Relaxed crystal structures

GdCuS2 (P21/c), relaxed in PBE:
{"group": "P2_1/c", "cell": {"a": 6.431, "b": 7.069, "c": 6.799, "beta": 97.4}, "sites": [["Gd", "4e", 0.1923, 0.0499, 0.3008], ["Cu", "4e", 0.4203, 0.6616, 0.4506], ["S", "4e", 0.0779, 0.7272, 0.4974], ["S", "4e", 0.4107, 0.1146, 0.7203]]}

RbGdS2 (R-3m), relaxed in PBE:
{"group": "R-3m", "cell": {"a": 4.133, "c": 23.025}, "sites": [["Rb", "3a", 0, 0, 0], ["Gd", "3b", 0, 0, 0.5], ["S", "6c", 0, 0, 0.231]]}

GdY3S6 (R3), relaxed in PBE:
{"group": "R3", "cell": {"a": 6.93, "c": 18.557}, "sites": [["Gd", "3a", 0, 0, 0.35], ["Y", "3a", 0, 0, 0.1483], ["Y", "3a", 0, 0, 0.6477], ["Y", "3a", 0, 0, 0.8488], ["S", "9b", 0.3011, -0.0009, 0.248], ["S", "9b", 0.6986, -0.0053, 0.7482]]}

Rb5GdS4 (Pmmn), relaxed in PBE:
{"group": "Pmmn", "origin": 2, "cell": {"a": 10.413, "b": 10.122, "c": 7.783}, "sites": [["Gd", "2a", 0.25, 0.25, 0.2852], ["Rb", "2b", 0.25, 0.75, 0.3263], ["Rb", "8g", 0.9432, -0.0119, 0.2409], ["S", "4e", 0.25, 0.0287, 0.1026], ["S", "4f", 0.0347, 0.25, 0.4691]]}

CsGdS2 (P63/mmc), relaxed in PBE:
{"group": "P6_3/mmc", "cell": {"a": 4.155, "c": 16.091}, "sites": [["Gd", "2a", 0, 0, 0], ["Cs", "2d", "1/3", "2/3", 0.75], ["S", "4f", "1/3", "2/3", 0.0914]]}

Cs5GdS4 (I-4), relaxed in PBE:
{"group": "I-4", "cell": {"a": 8.163, "c": 13.024}, "sites": [["Gd", "2a", 0, 0, 0], ["Cs", "2c", 0, 0.5, 0.25], ["Cs", "8g", 0.3829, 0.7673, 0.1245], ["S", "8g", 0.2008, 0.1793, 0.1136]]}

GdCu3S3 (R-3), relaxed in PBE:
{"group": "R-3", "cell": {"a": 6.721, "c": 19.326}, "sites": [["Gd", "6c", 0, 0, 0.1665], ["Cu", "18f", 0.673, 0.6668, 0.0434], ["S", "18f", 0.3342, 0.3347, 0.0816]]}
